Relaxed surfaces of FBaS (P4/nmm)

Miller indices refer to the conventional cell with roughly a = 4.4 Å, c = 7.5 Å. A slab's termination, or an adsorbate's site, needn't be the most stable one. Unless it was free, the lattice is the bulk crystal's, which may come from another functional.

A (112) slab (10 Ba, 10 F and 10 S atoms), relaxed in r2SCAN with the first 12 atoms held:
30
Lattice="6.1931 0 0 0 9.8613 0 0 0 27.8486" pbc="T T F"
Ba 4.645 4.242 12.473
F 0 2.083 12.719
F 3.097 2.083 12.719
S 0 7.013 12.719
S 3.097 7.013 12.719
Ba 4.645 9.784 12.966
Ba 1.548 2.298 14.882
F 0 0.138 15.129
F 3.097 0.138 15.129
S 0 5.069 15.129
S 3.097 5.069 15.129
Ba 1.548 7.84 15.376
F 5.57 5.847 8.004
S 0.259 0.814 8.054
Ba 4.85 3.542 8.291
S 5.001 0.619 9.589
Ba 6.19 7.564 9.68
F 3.236 3.767 10.144
F 0.034 3.908 10.306
Ba 1.593 1.901 10.626
S 3.046 8.059 10.894
S 3.147 4.023 16.954
Ba 4.6 0.32 17.223
F 6.159 8.174 17.542
F 2.958 8.316 17.704
Ba 0.003 4.518 18.169
S 1.192 1.601 18.26
Ba 1.343 8.54 19.558
S 5.934 1.407 19.794
F 0.623 6.235 19.845

A (112) slab (10 Ba, 10 F and 10 S atoms), relaxed in r2SCAN with the first 6 atoms held:
30
Lattice="6.1931 0 0 0 9.8613 0 0 0 25.9325" pbc="T T F"
Ba 1.548 6.187 12.719
F 0 4.027 12.966
F 3.097 4.027 12.966
S 0 8.958 12.966
S 3.097 8.958 12.966
Ba 1.548 1.868 13.213
S 0.479 3.151 8.008
S 2.617 3.151 8.008
F 0.078 8.057 8.312
F 3.018 8.057 8.312
Ba 1.548 0.307 8.443
Ba 1.548 5.975 8.389
Ba 4.645 7.897 10.295
F 0.005 5.787 10.492
F 3.091 5.787 10.492
Ba 4.645 3.552 10.719
S 3.154 0.6 11.073
S 6.136 0.6 11.073
S 3.154 7.454 14.86
S 6.136 7.454 14.86
Ba 4.645 4.503 15.213
F 0.005 2.267 15.441
F 3.091 2.267 15.441
Ba 4.645 0.157 15.637
Ba 1.548 2.08 17.544
Ba 1.548 7.748 17.489
F 0.078 9.859 17.62
F 3.018 9.859 17.62
S 0.479 4.904 17.924
S 2.617 4.904 17.924

A (211) slab (12 Ba, 12 F and 12 S atoms), relaxed in r2SCAN with the first 16 atoms held:
36
Lattice="8.8357 0 0 4.3408 8.7774 0 0 0 28.1344" pbc="T T F"
F 8.836 2.185 11.695
S 6.588 6.574 11.695
S 3.333 0.537 12.644
F 9.921 4.925 12.644
Ba 4.581 8.659 13.021
Ba 7.511 3.933 13.216
S 4.418 3.277 13.593
F 11.006 7.666 13.593
F 7.75 1.629 14.542
S 5.503 6.018 14.542
Ba 11.246 5.362 14.919
Ba 5.34 0.636 15.113
F 8.836 4.37 15.49
S 6.588 8.758 15.49
S 3.333 2.722 16.439
F 9.921 7.11 16.439
F 8.566 0.185 8.232
S 4.486 2.786 8.651
Ba 4.606 6.759 9.229
Ba 7.259 1.82 9.524
S 4.21 0.937 9.554
S 7.272 5.327 10.092
F 11.425 5.587 10.112
F 11.986 8.349 10.811
Ba 2.541 3.187 11.145
Ba 9.65 7.16 11.278
Ba 9.107 2.135 16.856
Ba 7.38 6.108 16.989
F 6.77 0.946 17.323
F 7.331 3.708 18.023
S 2.648 3.968 18.043
Ba 11.497 7.475 18.61
S 5.711 8.358 18.581
Ba 5.315 2.536 18.905
S 5.435 6.509 19.483
F 5.85 0.333 19.902

A (210) slab (24 Ba, 24 F and 24 S atoms), relaxed in r2SCAN with the first 30 atoms held:
72
Lattice="9.7921 0 0 0 15.3482 0 0 0 27.5505" pbc="T T F"
F 5.875 0 11.817
Ba 0.979 1.526 11.817
S 5.875 3.837 11.817
F 5.875 7.674 11.817
Ba 0.979 9.2 11.817
S 5.875 11.511 11.817
F 8.813 0 12.796
S 8.813 3.837 12.796
Ba 3.917 6.149 12.796
F 8.813 7.674 12.796
S 8.813 11.511 12.796
Ba 3.917 13.823 12.796
F 1.958 0 13.775
Ba 6.854 1.526 13.775
S 1.958 3.837 13.775
F 1.958 7.674 13.775
Ba 6.854 9.2 13.775
S 1.958 11.511 13.775
F 4.896 0 14.754
S 4.896 3.837 14.754
Ba 0 6.149 14.754
F 4.896 7.674 14.754
S 4.896 11.511 14.754
Ba 0 13.823 14.754
F 7.834 0 15.734
Ba 2.938 1.526 15.734
S 7.834 3.837 15.734
F 7.834 7.674 15.734
Ba 2.938 9.2 15.734
S 7.834 11.511 15.734
Ba 8.875 9.532 7.698
F 3.627 8.13 7.962
S 7.114 11.662 8.12
F 4.187 15.204 8.131
S 2.567 3.305 8.398
Ba 2.009 14.242 8.642
Ba 2.22 6.374 8.807
F 7.083 8.144 8.769
S 0.646 11.551 9.3
Ba 5.062 9.738 9.375
F 0.101 7.786 9.531
Ba 4.767 1.501 9.832
F 0.066 15.177 9.913
S 6.805 3.797 9.989
S 2.617 11.595 10.084
S 2.599 3.802 10.44
Ba 7.966 13.434 10.532
Ba 7.764 6.606 10.66
F 2.915 0.007 10.843
S 9.26 3.919 10.787
F 2.861 7.613 10.893
F 1.002 7.681 16.708
F 1.055 15.287 16.658
S 4.449 11.593 16.764
Ba 5.945 14.28 16.891
Ba 5.743 5.76 17.018
S 1.318 11.476 17.111
S 1.3 3.921 17.466
F 3.851 7.503 17.637
S 6.904 11.471 17.562
Ba 8.942 9.176 17.718
F 3.816 0.111 18.019
Ba 8.647 2.064 18.176
S 3.271 3.877 18.251
Ba 1.697 14.048 18.744
F 6.626 0.47 18.782
Ba 1.907 6.567 18.909
S 1.35 10.979 19.152
S 6.595 3.987 19.431
F 9.522 7.53 19.42
F 0.29 0.455 19.588
Ba 4.833 1.858 19.852

A (113) slab (12 Ba, 12 F and 12 S atoms), relaxed in r2SCAN with the first 15 atoms held:
36
Lattice="6.1931 0 0 3.0965 12.0494 0 0 0 27.4427" pbc="T T F"
Ba 4.645 2.722 11.654
F 3.097 4.888 11.844
F 6.193 4.888 11.844
Ba 4.645 7.053 12.034
S 3.097 9.719 12.83
S 6.193 9.719 12.83
Ba 1.548 0.335 13.626
F 3.097 2.5 13.816
F 6.193 2.5 13.816
Ba 1.548 4.665 14.006
S 3.097 7.331 14.802
S 6.193 7.331 14.802
Ba 7.741 9.997 15.598
F 3.097 0.113 15.789
F 6.193 0.113 15.789
F 3.013 9.969 7.804
F 6.276 9.969 7.804
Ba 4.645 11.585 8.315
S 2.608 2.325 9.291
S 6.682 2.325 9.291
Ba 7.741 9.127 9.558
Ba 1.548 5.186 9.735
F 3.084 7.117 9.967
F 6.206 7.117 9.967
S 3.045 11.219 11.408
S 6.244 11.219 11.408
Ba 4.645 2.158 16.22
S 2.605 4.545 17.257
S 6.684 4.545 17.257
Ba 4.645 7.285 17.274
F 3.184 9.4 17.599
F 6.105 9.4 17.599
Ba 4.645 11.4 17.831
S 3.545 1.258 19.283
S 5.745 1.258 19.283
Ba 1.548 3.36 19.778
